Relaxed crystal structures

Y2Te2S (R-3m), relaxed in HSE06+D3:
{"group": "R-3m", "cell": {"a": 4.102, "c": 29.207}, "sites": [["Y", "6c", 0, 0, 0.3905], ["Te", "6c", 0, 0, 0.2178], ["S", "3a", 0, 0, 0]]}

Sc2TeSe2 (R-3m), relaxed in HSE06+D3:
{"group": "R-3m", "cell": {"a": 3.912, "c": 28.067}, "sites": [["Sc", "6c", 0, 0, 0.4028], ["Se", "6c", 0, 0, 0.2188], ["Te", "3a", 0, 0, 0]]}

Th2SiTe2 (R-3m), relaxed in HSE06+D3:
{"group": "R-3m", "cell": {"a": 4.3, "c": 30.112}, "sites": [["Th", "6c", 0, 0, 0.3906], ["Te", "6c", 0, 0, 0.2151], ["Si", "3a", 0, 0, 0]]}

In2TeSe2 (R-3m), relaxed in HSE06+D3:
{"group": "R-3m", "cell": {"a": 4.011, "c": 27.662}, "sites": [["In", "6c", 0, 0, 0.4058], ["Se", "6c", 0, 0, 0.2145], ["Te", "3a", 0, 0, 0]]}

La2Te2S (R-3m), relaxed in HSE06+D3:
{"group": "R-3m", "cell": {"a": 4.395, "c": 29.595}, "sites": [["La", "6c", 0, 0, 0.392], ["Te", "6c", 0, 0, 0.217], ["S", "3a", 0, 0, 0]]}

Y2Te2Se (R-3m), relaxed in HSE06+D3:
{"group": "R-3m", "cell": {"a": 4.168, "c": 29.69}, "sites": [["Y", "6c", 0, 0, 0.3933], ["Te", "6c", 0, 0, 0.2173], ["Se", "3a", 0, 0, 0]]}

Lu2Te3 (R-3m), relaxed in HSE06+D3:
{"group": "R-3m", "cell": {"a": 4.205, "c": 30.343}, "sites": [["Lu", "6c", 0, 0, 0.3977], ["Te", "6c", 0, 0, 0.217], ["Te", "3a", 0, 0, 0]]}

Tb2Te2S (R-3m), relaxed in HSE06+D3:
{"group": "R-3m", "cell": {"a": 4.113, "c": 29.237}, "sites": [["Tb", "6c", 0, 0, 0.3906], ["Te", "6c", 0, 0, 0.2175], ["S", "3a", 0, 0, 0]]}
